Relaxed structures: P-6m2 GaSe(0001) on P-3m1 CaI2(0001)

4 cells of GaSe(0001) on 3 of CaI2(0001), with [11-20] along [1-100]; the film is strained by +3.0% and +3.0% in the plane and −1.8% along its normal. The learned potential PET-MAD placed the film on the substrate, for up to three pairs of terminations. DFT then relaxed up to 6 Å on each side of the interface, with the rest of the substrate held and the rest of the film rigid, and the same atoms of each slab alone.

The interface (9 Ca, 32 Ga, 18 I and 32 Se atoms), relaxed in r2SCAN+rVV10:
91
Lattice="0 7.7468 0 -6.7089 -3.8734 0 0 0 64" pbc="T T F"
I -2.238 1.289 7.262
I -4.475 5.162 7.262
I -0.002 5.162 7.262
Ca -4.476 -0.005 9.028
Ca -2.24 3.868 9.028
Ca -0.004 7.742 9.028
I -2.237 -1.291 10.806
I -4.473 2.583 10.806
I -0.001 2.583 10.806
I -4.473 -2.582 14.27
I -2.236 1.291 14.27
I 0 5.165 14.27
Ca -4.473 0 16.049
Ca 0 0 16.049
Ca -2.236 3.873 16.049
I -2.236 -1.291 17.828
I -4.473 2.582 17.828
I 0 2.582 17.828
I -4.461 -2.565 21.247
I -2.256 1.309 21.248
I -0.005 5.155 21.248
Ca -4.477 0.008 23.022
Ca -0.004 0.01 22.974
Ca -2.24 3.882 23.024
I -2.213 -1.265 24.782
I -4.504 2.607 24.781
I -0.001 2.567 24.79
Se -0.019 0.164 28.425
Se -0.02 4.054 28.446
Se -3.389 -1.778 28.457
Se -3.361 2.095 28.456
Ga -5.626 -1.773 29.549
Ga -5.608 2.11 29.548
Ga -2.248 0.156 29.55
Ga -2.255 4.038 29.554
Ga -5.613 -1.774 31.991
Ga -2.252 0.161 31.991
Ga -5.609 2.102 31.991
Ga -2.254 4.036 31.996
Se -3.373 -1.772 33.106
Se -0.018 0.165 33.106
Se -3.373 2.101 33.106
Se -0.018 4.038 33.106
Se -4.49 0.166 36.327
Se -1.135 2.103 36.327
Se -4.49 4.039 36.327
Se -1.135 5.976 36.327
Ga -3.373 -1.772 37.437
Ga -0.018 0.165 37.437
Ga -3.373 2.102 37.437
Ga -0.018 4.039 37.437
Ga -3.374 -1.775 39.872
Ga -0.02 0.162 39.872
Ga -3.374 2.099 39.872
Ga -0.02 4.035 39.872
Se -4.493 0.163 40.983
Se -1.138 2.099 40.983
Se -4.493 4.036 40.983
Se -1.138 5.973 40.983
Se -3.371 -1.77 44.2
Se -0.016 0.167 44.2
Se -3.371 2.104 44.2
Se -0.016 4.04 44.2
Ga -5.608 -1.771 45.308
Ga -2.253 0.166 45.308
Ga -5.608 2.103 45.308
Ga -2.253 4.04 45.308
Ga -5.609 -1.773 47.742
Ga -2.255 0.164 47.742
Ga -5.609 2.1 47.742
Ga -2.255 4.037 47.742
Se -3.373 -1.772 48.851
Se -0.018 0.165 48.851
Se -3.373 2.101 48.851
Se -0.018 4.038 48.851
Se -4.49 0.166 52.071
Se -1.135 2.103 52.071
Se -4.49 4.039 52.071
Se -1.135 5.976 52.071
Ga -3.371 -1.772 53.182
Ga -0.017 0.165 53.182
Ga -3.371 2.101 53.182
Ga -0.017 4.038 53.182
Ga -3.377 -1.772 55.626
Ga -0.023 0.165 55.626
Ga -3.377 2.102 55.626
Ga -0.023 4.039 55.626
Se -4.494 0.166 56.738
Se -1.14 2.103 56.738
Se -4.494 4.04 56.738
Se -1.14 5.976 56.738

The strained slab of P-6m2 GaSe(0001) alone (32 Ga and 32 Se atoms), relaxed in r2SCAN+rVV10:
64
Lattice="0 7.7468 0 -6.7089 -3.8734 0 0 0 43.2" pbc="T T F"
Se -3.376 -1.772 7.452
Se -0.023 0.164 7.452
Se -3.375 2.101 7.452
Se -0.022 4.038 7.452
Ga -5.614 -1.773 8.563
Ga -2.261 0.163 8.563
Ga -5.613 2.1 8.563
Ga -2.26 4.038 8.563
Ga -5.609 -1.774 11.006
Ga -2.255 0.163 11.007
Ga -5.609 2.1 11.007
Ga -2.254 4.037 11.006
Se -3.373 -1.772 12.117
Se -0.018 0.165 12.117
Se -3.373 2.101 12.117
Se -0.018 4.038 12.117
Se -4.49 0.166 15.338
Se -1.135 2.103 15.338
Se -4.49 4.039 15.338
Se -1.135 5.976 15.338
Ga -3.373 -1.772 16.448
Ga -0.018 0.165 16.448
Ga -3.373 2.102 16.448
Ga -0.018 4.039 16.448
Ga -3.374 -1.775 18.883
Ga -0.02 0.162 18.883
Ga -3.374 2.099 18.883
Ga -0.02 4.035 18.883
Se -4.493 0.163 19.994
Se -1.138 2.099 19.994
Se -4.493 4.036 19.994
Se -1.138 5.973 19.994
Se -3.371 -1.77 23.21
Se -0.016 0.167 23.21
Se -3.371 2.104 23.21
Se -0.016 4.04 23.21
Ga -5.608 -1.771 24.319
Ga -2.253 0.166 24.319
Ga -5.608 2.103 24.319
Ga -2.253 4.04 24.319
Ga -5.609 -1.773 26.753
Ga -2.255 0.164 26.753
Ga -5.609 2.1 26.753
Ga -2.255 4.037 26.753
Se -3.373 -1.772 27.861
Se -0.018 0.165 27.861
Se -3.373 2.101 27.861
Se -0.018 4.038 27.861
Se -4.49 0.166 31.082
Se -1.135 2.103 31.082
Se -4.49 4.039 31.082
Se -1.135 5.976 31.082
Ga -3.371 -1.772 32.192
Ga -0.017 0.165 32.192
Ga -3.371 2.101 32.192
Ga -0.017 4.038 32.192
Ga -3.377 -1.772 34.637
Ga -0.023 0.165 34.637
Ga -3.377 2.102 34.637
Ga -0.023 4.039 34.637
Se -4.494 0.166 35.748
Se -1.14 2.103 35.748
Se -4.494 4.04 35.748
Se -1.14 5.976 35.748

The interface (9 Ca, 32 Ga, 18 I and 32 Se atoms), relaxed in r2SCAN+rVV10:
91
Lattice="0 7.7468 0 -6.7089 -3.8734 0 0 0 64" pbc="T T F"
I -2.238 1.289 7.258
I -4.475 5.162 7.258
I -0.002 5.162 7.258
Ca -4.476 -0.005 9.024
Ca -2.24 3.868 9.024
Ca -0.004 7.742 9.024
I -2.237 -1.291 10.801
I -4.473 2.583 10.801
I -0.001 2.583 10.801
I -4.473 -2.582 14.266
I -2.236 1.291 14.266
I 0 5.165 14.266
Ca -4.473 0 16.045
Ca 0 0 16.045
Ca -2.236 3.873 16.045
I -2.236 -1.291 17.824
I -4.473 2.582 17.824
I 0 2.582 17.824
I -4.495 -2.588 21.249
I -2.243 1.314 21.251
I -0.035 5.187 21.25
Ca -4.496 0.014 22.978
Ca -0.02 0.014 23.027
Ca -2.258 3.887 23.025
I -6.706 -1.262 24.79
I -2.286 -1.259 24.778
I -4.489 2.571 24.792
Se -4.657 0.177 28.43
Se -1.314 2.108 28.453
Se -4.66 4.061 28.452
Se -1.289 5.98 28.471
Ga -3.541 -1.754 29.556
Ga -0.185 0.179 29.562
Ga -3.55 2.111 29.554
Ga -0.179 4.038 29.558
Ga -3.538 -1.759 32
Ga -0.183 0.175 32.004
Ga -3.542 2.111 32
Ga -0.18 4.047 32
Se -4.656 0.177 33.116
Se -1.302 2.113 33.116
Se -4.656 4.05 33.116
Se -1.302 5.987 33.116
Se -3.534 -1.756 36.332
Se -0.18 0.181 36.332
Se -3.534 2.118 36.332
Se -0.18 4.054 36.332
Ga -5.771 -1.757 37.44
Ga -2.417 0.18 37.44
Ga -5.771 2.117 37.44
Ga -2.417 4.054 37.44
Ga -5.773 -1.759 39.874
Ga -2.418 0.178 39.874
Ga -5.773 2.114 39.874
Ga -2.418 4.051 39.874
Se -3.536 -1.758 40.983
Se -0.182 0.178 40.983
Se -3.536 2.115 40.983
Se -0.182 4.052 40.983
Se -4.653 0.18 44.203
Se -1.299 2.116 44.203
Se -4.653 4.053 44.203
Se -1.299 5.99 44.203
Ga -3.536 -1.758 45.314
Ga -0.181 0.179 45.314
Ga -3.536 2.116 45.314
Ga -0.181 4.053 45.314
Ga -3.538 -1.761 47.749
Ga -0.183 0.176 47.749
Ga -3.538 2.113 47.749
Ga -0.183 4.049 47.749
Se -4.656 0.177 48.86
Se -1.302 2.113 48.86
Se -4.656 4.05 48.86
Se -1.302 5.987 48.86
Se -3.534 -1.756 52.076
Se -0.18 0.181 52.076
Se -3.534 2.118 52.076
Se -0.18 4.054 52.076
Ga -5.77 -1.757 53.187
Ga -2.416 0.18 53.187
Ga -5.77 2.116 53.187
Ga -2.416 4.053 53.187
Ga -5.776 -1.756 55.63
Ga -2.421 0.181 55.63
Ga -5.776 2.117 55.63
Ga -2.421 4.054 55.63
Se -3.538 -1.755 56.742
Se -0.184 0.181 56.742
Se -3.538 2.118 56.742
Se -0.184 4.055 56.742

The strained slab of P-6m2 GaSe(0001) alone (32 Ga and 32 Se atoms), relaxed in r2SCAN+rVV10:
64
Lattice="0 7.7468 0 -6.7089 -3.8734 0 0 0 43.2" pbc="T T F"
Se -4.657 0.176 7.474
Se -1.302 2.113 7.474
Se -4.657 4.049 7.475
Se -1.303 5.987 7.475
Ga -3.539 -1.76 8.578
Ga -0.185 0.176 8.578
Ga -3.539 2.113 8.578
Ga -0.184 4.05 8.578
Ga -3.538 -1.76 11.016
Ga -0.183 0.176 11.016
Ga -3.538 2.113 11.016
Ga -0.183 4.05 11.016
Se -4.656 0.177 12.122
Se -1.302 2.113 12.122
Se -4.656 4.05 12.122
Se -1.302 5.987 12.122
Se -3.534 -1.756 15.338
Se -0.18 0.181 15.338
Se -3.534 2.118 15.338
Se -0.18 4.054 15.338
Ga -5.771 -1.757 16.446
Ga -2.417 0.18 16.446
Ga -5.771 2.117 16.446
Ga -2.417 4.054 16.446
Ga -5.773 -1.759 18.88
Ga -2.418 0.178 18.88
Ga -5.773 2.114 18.88
Ga -2.418 4.051 18.88
Se -3.536 -1.758 19.989
Se -0.182 0.178 19.989
Se -3.536 2.115 19.989
Se -0.182 4.052 19.989
Se -4.653 0.18 23.209
Se -1.299 2.116 23.209
Se -4.653 4.053 23.209
Se -1.299 5.99 23.209
Ga -3.536 -1.758 24.32
Ga -0.181 0.179 24.32
Ga -3.536 2.116 24.32
Ga -0.181 4.053 24.32
Ga -3.538 -1.761 26.755
Ga -0.183 0.176 26.755
Ga -3.538 2.113 26.755
Ga -0.183 4.049 26.755
Se -4.656 0.177 27.866
Se -1.302 2.113 27.866
Se -4.656 4.05 27.866
Se -1.302 5.987 27.866
Se -3.534 -1.756 31.082
Se -0.18 0.181 31.082
Se -3.534 2.118 31.082
Se -0.18 4.054 31.082
Ga -5.77 -1.757 32.192
Ga -2.416 0.18 32.192
Ga -5.77 2.116 32.192
Ga -2.416 4.053 32.192
Ga -5.776 -1.756 34.636
Ga -2.421 0.181 34.636
Ga -5.776 2.117 34.636
Ga -2.421 4.054 34.636
Se -3.538 -1.755 35.748
Se -0.184 0.181 35.748
Se -3.538 2.118 35.748
Se -0.184 4.055 35.748
